Relaxed structures from a DFT study of these cases:
- solid Zn(C7H9N)2(C5H9OS)2 (C7H9N has SMILES Cc1cncc(C)c1, C5H9OS has SMILES CC(C)(C)C(=O)[S-]); molecular crystal, 2 formula units per primitive cell, an ordered model of a disordered crystal
- gaseous Zn(C7H9N)2(C5H9OS)2 (C7H9N has SMILES Cc1cncc(C)c1, C5H9OS has SMILES CC(C)(C)C(=O)[S-]); 2 formula units per primitive cell, an ordered model of a disordered crystal

They can include metastable forms, forms that only their symmetry keeps from distorting, and reference structures, such as a clean host or a free molecule. Many lattices were held, and may come from another functional.

The crystal (Zn(C7H9N)2(C5H9OS)2), relaxed in rev-vdW-DF2 with the lattice free:
{"group": "P-1", "cell": {"a": 9.568, "b": 10.514, "c": 13.931, "alpha": 91.91, "beta": 105.12, "gamma": 105.37}, "sites": [["C", "2i", 0.0357, 0.7784, 0.683], ["C", "2i", 0.0739, 0.8473, 0.2443], ["C", "2i", 0.1331, 0.8456, 0.0793], ["C", "2i", 0.1422, 0.8526, 0.5409], ["C", "2i", 0.1724, 0.8679, 0.655], ["C", "2i", 0.1937, 0.8372, 0.1923], ["C", "2i", 0.2074, 0.0149, 0.6924], ["C", "2i", 0.2339, 0.3782, 0.6094], ["C", "2i", 0.2366, 0.7049, 0.2006], ["C", "2i", 0.2408, 0.4565, 0.0143], ["C", "2i", 0.2936, 0.555, 0.861], ["C", "2i", 0.2963, 0.4504, 0.9315], ["C", "2i", 0.2995, 0.2648, 0.0664], ["C", "2i", 0.3068, 0.8147, 0.7038], ["C", "2i", 0.3369, 0.9523, 0.2366], ["C", "2i", 0.3554, 0.3446, 0.9185], ["C", "2i", 0.357, 0.2488, 0.9857], ["C", "2i", 0.3621, 0.5773, 0.5337], ["C", "2i", 0.3677, 0.4908, 0.608], ["C", "2i", 0.3812, 0.3019, 0.3845], ["C", "2i", 0.4199, 0.1344, 0.9742], ["C", "2i", 0.4854, 0.7801, 0.46], ["C", "2i", 0.4883, 0.6837, 0.5371], ["C", "2i", 0.4957, 0.4872, 0.3177], ["H", "2i", 0.0319, 0.7623, 0.0452], ["H", "2i", 0.0347, 0.2278, 0.7898], ["H", "2i", 0.0419, 0.8839, 0.5038], ["H", "2i", 0.0555, 0.9461, 0.2375], ["H", "2i", 0.1016, 0.9389, 0.0677], ["H", "2i", 0.1098, 0.8344, 0.3244], ["H", "2i", 0.1151, 0.0559, 0.655], ["H", "2i", 0.1232, 0.7493, 0.5112], ["H", "2i", 0.1416, 0.4157, 0.6215], ["H", "2i", 0.1871, 0.3164, 0.5368], ["H", "2i", 0.1947, 0.5372, 0.0296], ["H", "2i", 0.2063, 0.5148, 0.7898], ["H", "2i", 0.2185, 0.8433, 0.0398], ["H", "2i", 0.2237, 0.0297, 0.7735], ["H", "2i", 0.2399, 0.9162, 0.5208], ["H", "2i", 0.2582, 0.5611, 0.4723], ["H", "2i", 0.2636, 0.3162, 0.6692], ["H", "2i", 0.2665, 0.6403, 0.8918], ["H", "2i", 0.2785, 0.2214, 0.3779], ["H", "2i", 0.2786, 0.7071, 0.6833], ["H", "2i", 0.2998, 0.1946, 0.1227], ["H", "2i", 0.3095, 0.0475, 0.2275], ["H", "2i", 0.3117, 0.0722, 0.6762], ["H", "2i", 0.3279, 0.0426, 0.9421], ["H", "2i", 0.3381, 0.8341, 0.7859], ["H", "2i", 0.3835, 0.9486, 0.3173], ["H", "2i", 0.3943, 0.8271, 0.4568], ["H", "2i", 0.403, 0.5903, 0.8445], ["H", "2i", 0.4046, 0.3374, 0.8565], ["H", "2i", 0.405, 0.8635, 0.6777], ["H", "2i", 0.4066, 0.1412, 0.5231], ["H", "2i", 0.4249, 0.95, 0.1997], ["H", "2i", 0.4636, 0.7301, 0.3846], ["H", "2i", 0.4809, 0.5542, 0.2598], ["H", "2i", 0.4846, 0.1148, 0.0472], ["H", "2i", 0.494, 0.1548, 0.9246], ["N", "2i", 0.2439, 0.3664, 0.0807], ["N", "2i", 0.3729, 0.3864, 0.3143], ["O", "2i", 0.052, 0.3176, 0.3759], ["O", "2i", 0.3572, 0.6988, 0.1855], ["S", "2i", 0.0172, 0.812, 0.8032], ["S", "2i", 0.103, 0.5711, 0.2266], ["Zn", "2i", 0.174, 0.3821, 0.2086]]}

A free molecule (24 C, 36 H, 2 N, 2 O, 2 S and 1 Zn atoms), relaxed in rev-vdW-DF2:
67
pbc="F F F"
H 3.519 -3.043 -2.876
H -2.652 3.643 -3.638
H 1.986 0.576 -1.072
H -0.172 -2.927 -0.641
H -1.408 2.671 0.378
H -1.295 -0.29 -2.51
H 4.053 0.689 -2.288
H 5.048 -0.784 -2.19
H 4.158 -0.419 -3.68
H 0.439 -4.978 -1.795
H 1.724 -4.965 -3.033
H 2.131 -5.243 -1.328
H -3.25 5.172 -1.587
H -2.394 4.855 -0.054
H -1.497 5.431 -1.474
H -1.678 1.754 -5.402
H -3.294 1.181 -4.951
H -1.896 0.092 -4.801
H 2.369 4.131 4.02
H 0.897 3.125 3.945
H 2.497 2.366 3.784
H 0.95 4.898 0.617
H -0.042 4.561 2.07
H 1.395 5.61 2.198
H 3.292 3.903 0.41
H 3.944 2.87 1.71
H 3.729 4.618 1.993
H -0.336 -5.177 2.675
H -0.545 -4.129 4.09
H -1.631 -5.532 3.856
H -3.837 -2.626 2.974
H -3.631 -4.032 4.061
H -2.601 -2.587 4.257
H -2.088 -5.16 0.793
H -3.333 -5.543 2.011
H -3.534 -4.125 0.94
O 1.388 2.322 -0.03
O -0.076 -2.606 1.975
S 0.384 1.089 2.097
S -2.249 -1.629 0.828
C 2.764 -2.504 -2.294
C -2.277 2.934 -2.893
C 1.935 -0.492 -1.307
C 0.723 -2.459 -1.06
C -1.595 2.412 -0.668
C -1.528 0.755 -2.282
C 2.922 -1.134 -2.058
C 1.656 -3.194 -1.794
C -2.074 3.358 -1.577
C -2.009 1.614 -3.272
C 1.264 2.314 1.206
C -1.297 -2.725 1.842
N 0.863 -1.145 -0.822
N -1.325 1.146 -1.015
C 4.106 -0.368 -2.581
C 1.474 -4.671 -2.003
C -2.322 4.776 -1.148
C -2.228 1.132 -4.678
C 1.905 3.259 3.529
C 0.986 4.715 1.701
C 3.296 3.735 1.496
C -1.086 -4.725 3.341
C -3.1 -3.233 3.518
C -2.803 -4.718 1.507
C 1.869 3.49 2.015
C -2.074 -3.857 2.554
Zn -0.51 -0.179 0.412

A free molecule (24 C, 36 H, 2 N, 2 O, 2 S and 1 Zn atoms), relaxed in rev-vdW-DF2:
67
pbc="F F F"
H -5.009 -0.676 1.547
H 1.917 -3.267 -3.687
H -1.887 2.241 0.941
H -0.876 -1.768 0.92
H 2.931 -0.909 -0.218
H -0.731 -0.281 -2.032
H -4.107 3.022 1.459
H -5.257 2.07 0.494
H -5.247 1.911 2.261
H -2.477 -3.517 1.287
H -3.892 -3.093 2.283
H -4.048 -3.179 0.519
H 4.444 -2.934 -2.817
H 4.594 -2.401 -1.122
H 3.791 -3.939 -1.508
H -0.939 -3.181 -3.97
H -0.139 -2.046 -5.072
H -1.434 -1.47 -3.993
H 3.796 -1.571 5.365
H 3.583 -0.081 4.402
H 2.175 -0.849 5.172
H 4.125 -2.752 1.789
H 4.692 -1.161 2.382
H 4.972 -2.635 3.355
H 2.198 -3.937 2.961
H 1.374 -3.169 4.334
H 3.041 -3.777 4.532
H -2.438 5.866 -1.602
H -2.931 4.275 -0.963
H -1.561 5.153 -0.216
H 0.834 4.686 -3.09
H -0.25 6.093 -2.911
H 0.621 5.442 -1.494
H -2.696 3.302 -3.306
H -2.164 4.894 -3.926
H -1.16 3.441 -4.187
O 1.165 -1.968 1.748
O -1.252 1.857 -1.808
S 2.127 0.471 2.155
S 0.591 2.995 -0.275
C -3.961 -0.413 1.363
C 1.678 -2.499 -2.943
C -2.248 1.213 1.034
C -1.685 -1.038 1.001
C 2.257 -1.201 -1.028
C 0.193 -0.864 -2.034
C -3.595 0.933 1.267
C -3.007 -1.426 1.233
C 2.61 -2.189 -1.948
C 0.448 -1.837 -3.003
C 1.953 -1.264 2.394
C -0.666 2.905 -1.504
N -1.32 0.252 0.902
N 1.078 -0.56 -1.069
C -4.601 2.044 1.38
C -3.371 -2.881 1.336
C 3.931 -2.899 -1.844
C -0.571 -2.147 -4.064
C 3.129 -1.048 4.659
C 4.259 -2.125 2.686
C 2.347 -3.285 3.832
C -2.064 4.924 -1.168
C 0.103 5.169 -2.423
C -1.825 3.95 -3.471
C 2.914 -1.921 3.416
C -1.093 4.244 -2.156
Zn 0.631 0.804 0.436
